Relaxed crystal structures

Li3NiFe3O8 (R-3m), relaxed in r2SCAN+U:
{"group": "R-3m", "cell": {"a": 5.851, "c": 14.413}, "sites": [["Li", "9d", 0.5, 0, 0.5], ["Ni", "3a", 0, 0, 0], ["Fe", "9e", 0.5, 0, 0], ["O", "6c", 0, 0, 0.2569], ["O", "18h", 0.1548, 0.8452, 0.0725]]}

LiNi2FeO4 (P4/mmm), relaxed in r2SCAN+U:
{"group": "P4/mmm", "cell": {"a": 4.104, "c": 4.201}, "sites": [["Fe", "1a", 0, 0, 0], ["Li", "1c", 0.5, 0.5, 0], ["Ni", "2e", 0, 0.5, 0.5], ["O", "2f", 0, 0.5, 0], ["O", "1b", 0, 0, 0.5], ["O", "1d", 0.5, 0.5, 0.5]]}

Li3Ni2Fe3O8 (Immm), relaxed in r2SCAN+U:
{"group": "Immm", "cell": {"a": 4.156, "b": 4.016, "c": 16.953}, "sites": [["Fe", "2a", 0, 0, 0], ["Li", "2c", 0.5, 0.5, 0], ["Fe", "4j", 0.5, 0, 0.125], ["Li", "4j", 0.5, 0, 0.3811], ["Ni", "4i", 0, 0, 0.2489], ["O", "2b", 0, 0.5, 0.5], ["O", "2d", 0.5, 0, 0.5], ["O", "4i", 0, 0, 0.1209], ["O", "4i", 0, 0, 0.3712], ["O", "4j", 0.5, 0, 0.243]]}

NiFe5O8 (P2/m), relaxed in r2SCAN+U:
{"group": "P2/m", "cell": {"a": 5.861, "b": 3.051, "c": 8.464, "beta": 91.08}, "sites": [["Ni", "1a", 0, 0, 0], ["Fe", "1d", 0.5, 0, 0], ["Fe", "2n", 0.2433, 0.5, 0.2657], ["Fe", "2m", 0.2509, 0, 0.6283], ["O", "2n", 0.2485, 0.5, 0.0281], ["O", "2n", 0.2451, 0.5, 0.4974], ["O", "2m", 0.0098, 0, 0.2473], ["O", "2m", 0.4744, 0, 0.2569]]}

NiFe4O8 (C2/m), relaxed in r2SCAN+U:
{"group": "C2/m", "cell": {"a": 9.973, "b": 5.832, "c": 5.819, "beta": 124.43}, "sites": [["Ni", "2c", 0, 0, 0.5], ["Fe", "4e", 0.25, 0.25, 0], ["Fe", "4i", 0.3834, 0, 0.614], ["O", "8j", 0.0147, 0.2332, 0.7399], ["O", "4i", 0.2536, 0, 0.2221], ["O", "4i", 0.2571, 0, 0.7619]]}

Li2NiFe2O5 (Cmcm), relaxed in r2SCAN+U:
{"group": "Cmcm", "cell": {"a": 3.985, "b": 21.195, "c": 4.167}, "sites": [["Fe", "4c", 0, 0.0501, 0.25], ["Fe", "4c", 0, 0.8503, 0.25], ["Ni", "4c", 0, 0.2488, 0.25], ["Li", "4c", 0, 0.453, 0.25], ["Li", "4c", 0, 0.6451, 0.25], ["O", "4c", 0, 0.1462, 0.25], ["O", "4c", 0, 0.3467, 0.25], ["O", "4c", 0, 0.5495, 0.25], ["O", "4c", 0, 0.7556, 0.25], ["O", "4c", 0, 0.95, 0.25]]}
